Relaxed crystal structures

Ca2PF (I41/amd), relaxed in r2SCAN:
{"group": "I4_1/amd", "origin": 1, "cell": {"a": 5.562, "c": 10.907}, "sites": [["P", "4a", 0, 0, 0], ["F", "4b", 0, 0, 0.5], ["Ca", "8e", 0, 0, 0.2545]]}
